Relaxed surfaces of Pd6Cu3Al (P21/m)

Miller indices refer to the conventional cell with roughly a = 7.4 Å, b = 4.3 Å, c = 9.2 Å, beta = 105.9°. A slab's termination, or an adsorbate's site, needn't be the most stable one. Unless it was free, the lattice is the bulk crystal's, which may come from another functional.

A (010) slab (4 Al, 12 Cu and 24 Pd atoms), relaxed in RPBE:
40
Lattice="7.4686 0 0 -2.6847 8.8988 0 0 0 20.878" pbc="T T F"
Pd 1.464 5.595 6.929
Pd 4.073 7.382 6.926
Pd -0.903 3.712 7.147
Pd 1.976 0.046 7.245
Pd 1.741 2.829 7.165
Cu 4.025 4.567 7.247
Cu -1.012 6.318 7.248
Cu 6.914 1.093 7.256
Pd 4.317 1.732 7.265
Al 1.702 8.051 7.326
Pd 2.945 6.242 9.121
Cu 0.57 4.443 9.195
Cu -2.165 7.957 9.199
Cu 5.617 2.709 9.311
Pd 5.554 0.098 9.427
Al 3.045 0.988 9.365
Pd 5.492 5.298 9.416
Pd 0.375 7.2 9.37
Pd 0.621 1.74 9.461
Pd 3.102 3.5 9.485
Pd 1.682 5.398 11.393
Pd 4.163 7.159 11.417
Pd 4.409 1.699 11.508
Pd -0.708 3.6 11.462
Al 1.739 7.911 11.513
Pd -0.77 8.801 11.451
Cu -0.833 6.19 11.567
Cu 6.948 0.941 11.679
Cu 4.214 4.456 11.683
Pd 1.838 2.657 11.757
Al 3.082 0.847 13.552
Cu 5.796 2.58 13.63
Cu 0.759 4.332 13.631
Pd 0.467 7.167 13.613
Cu -2.13 7.806 13.622
Pd 2.808 8.853 13.633
Pd 5.687 5.187 13.731
Pd 3.043 6.07 13.713
Pd 3.32 3.304 13.949
Pd 0.711 1.517 13.952

A (010) slab with H added as an adsorbate (4 Al, 12 Cu, 1 H and 24 Pd atoms), relaxed in RPBE with the first 20 atoms held:
41
Lattice="7.4686 0 0 -2.6847 8.8988 0 0 0 20.878" pbc="T T F"
Pd 1.464 5.595 5.679
Pd 4.073 7.382 5.676
Pd 1.741 2.829 5.915
Pd -0.903 3.712 5.897
Pd 1.976 0.046 5.995
Cu 6.914 1.093 6.006
Pd 4.317 1.732 6.015
Cu 4.025 4.567 5.997
Cu -1.012 6.318 5.998
Al 1.702 8.051 6.076
Cu 0.57 4.443 7.945
Pd 2.945 6.242 7.871
Cu -2.165 7.957 7.949
Al 3.045 0.988 8.115
Cu 5.617 2.709 8.061
Pd 0.375 7.2 8.12
Pd 5.554 0.098 8.177
Pd 0.621 1.74 8.211
Pd 3.102 3.5 8.235
Pd 5.492 5.298 8.166
Pd -0.705 3.604 10.212
Pd 1.686 5.404 10.154
Pd 4.161 7.157 10.171
Pd -0.771 8.797 10.199
Pd 4.409 1.695 10.261
Cu -0.83 6.194 10.319
Al 1.735 7.919 10.252
Cu 6.946 0.941 10.44
Cu 4.213 4.454 10.433
Pd 1.84 2.655 10.506
Al 3.068 0.84 12.298
Cu 5.804 2.575 12.373
Cu 0.763 4.308 12.383
Pd 0.478 7.161 12.391
Cu -2.115 7.809 12.364
Pd 2.796 8.848 12.412
Pd 5.702 5.177 12.472
Pd 3.077 6.041 12.521
Pd 0.71 1.519 12.706
Pd 3.33 3.287 12.694
H 2.099 7.331 13.277

A (010) slab with H added as an adsorbate (4 Al, 12 Cu, 1 H and 24 Pd atoms), relaxed in RPBE with the first 20 atoms held:
41
Lattice="7.4686 0 0 -2.6847 8.8988 0 0 0 20.878" pbc="T T F"
Pd 1.464 5.595 5.679
Pd 4.073 7.382 5.676
Pd 1.741 2.829 5.915
Pd -0.903 3.712 5.897
Pd 1.976 0.046 5.995
Cu 6.914 1.093 6.006
Pd 4.317 1.732 6.015
Cu 4.025 4.567 5.997
Cu -1.012 6.318 5.998
Al 1.702 8.051 6.076
Cu 0.57 4.443 7.945
Pd 2.945 6.242 7.871
Cu -2.165 7.957 7.949
Al 3.045 0.988 8.115
Cu 5.617 2.709 8.061
Pd 0.375 7.2 8.12
Pd 5.554 0.098 8.177
Pd 0.621 1.74 8.211
Pd 3.102 3.5 8.235
Pd 5.492 5.298 8.166
Pd -0.706 3.603 10.212
Pd 1.683 5.406 10.159
Pd 4.162 7.164 10.172
Pd -0.777 8.799 10.196
Pd 4.406 1.707 10.258
Cu -0.835 6.188 10.317
Al 1.739 7.922 10.254
Cu 6.943 0.948 10.431
Cu 4.218 4.466 10.435
Pd 1.833 2.651 10.504
Al 3.064 0.851 12.294
Pd 0.465 7.17 12.347
Cu 5.783 2.594 12.39
Cu 0.745 4.338 12.37
Cu -2.13 7.828 12.371
Pd 2.791 8.876 12.381
Pd 5.685 5.195 12.526
Pd 3.033 6.113 12.53
Pd 0.701 1.538 12.701
Pd 3.3 3.336 12.71
H 4.119 4.912 13.36

A (010) slab with H added as an adsorbate (4 Al, 12 Cu, 1 H and 24 Pd atoms), relaxed in RPBE with the first 20 atoms held:
41
Lattice="7.4686 0 0 -2.6847 8.8988 0 0 0 20.878" pbc="T T F"
Pd 1.464 5.595 5.679
Pd 4.073 7.382 5.676
Pd 1.741 2.829 5.915
Pd -0.903 3.712 5.897
Pd 1.976 0.046 5.995
Cu 6.914 1.093 6.006
Pd 4.317 1.732 6.015
Cu 4.025 4.567 5.997
Cu -1.012 6.318 5.998
Al 1.702 8.051 6.076
Cu 0.57 4.443 7.945
Pd 2.945 6.242 7.871
Cu -2.165 7.957 7.949
Al 3.045 0.988 8.115
Cu 5.617 2.709 8.061
Pd 0.375 7.2 8.12
Pd 5.554 0.098 8.177
Pd 0.621 1.74 8.211
Pd 3.102 3.5 8.235
Pd 5.492 5.298 8.166
Pd 1.676 5.401 10.143
Pd -0.709 3.601 10.216
Pd 4.163 7.168 10.168
Pd -0.772 8.804 10.197
Pd 4.407 1.703 10.257
Cu -0.841 6.192 10.314
Al 1.738 7.911 10.255
Cu 6.949 0.957 10.443
Cu 4.209 4.471 10.433
Pd 1.838 2.656 10.509
Al 3.088 0.833 12.295
Pd 0.465 7.155 12.35
Cu 5.805 2.565 12.42
Cu 0.77 4.33 12.38
Cu -2.123 7.818 12.364
Pd 2.809 8.841 12.372
Pd 5.693 5.194 12.524
Pd 3.035 6.073 12.473
Pd 0.733 1.528 12.71
Pd 3.316 3.299 12.733
H 4.915 3.832 13.358

A (010) slab with CO added as an adsorbate (4 Al, 1 C, 12 Cu, 1 O and 24 Pd atoms), relaxed in RPBE with the first 20 atoms held:
42
Lattice="7.4686 0 0 -2.6847 8.8988 0 0 0 20.878" pbc="T T F"
Pd 1.464 5.595 5.679
Pd 4.073 7.382 5.676
Pd 1.741 2.829 5.915
Pd -0.903 3.712 5.897
Pd 1.976 0.046 5.995
Cu 6.914 1.093 6.006
Pd 4.317 1.732 6.015
Cu 4.025 4.567 5.997
Cu -1.012 6.318 5.998
Al 1.702 8.051 6.076
Cu 0.57 4.443 7.945
Pd 2.945 6.242 7.871
Cu -2.165 7.957 7.949
Al 3.045 0.988 8.115
Cu 5.617 2.709 8.061
Pd 0.375 7.2 8.12
Pd 5.554 0.098 8.177
Pd 0.621 1.74 8.211
Pd 3.102 3.5 8.235
Pd 5.492 5.298 8.166
Pd -0.698 3.604 10.207
Pd 1.681 5.404 10.172
Pd 4.151 7.171 10.17
Al 1.733 7.92 10.239
Pd -0.774 8.792 10.193
Pd 4.415 1.708 10.263
Cu -0.857 6.179 10.34
Cu 6.952 0.946 10.428
Cu 4.232 4.476 10.415
Pd 1.847 2.65 10.513
Al 3.095 0.805 12.287
Pd 0.493 7.13 12.344
Cu 5.842 2.541 12.377
Cu 0.751 4.289 12.373
Cu -2.092 7.792 12.353
Pd 2.818 8.833 12.367
Pd 5.685 5.133 12.581
Pd 3.075 6.069 12.581
Pd 0.744 1.487 12.701
Pd 3.373 3.323 12.703
C 4.097 4.907 13.96
O 4.127 4.953 15.145
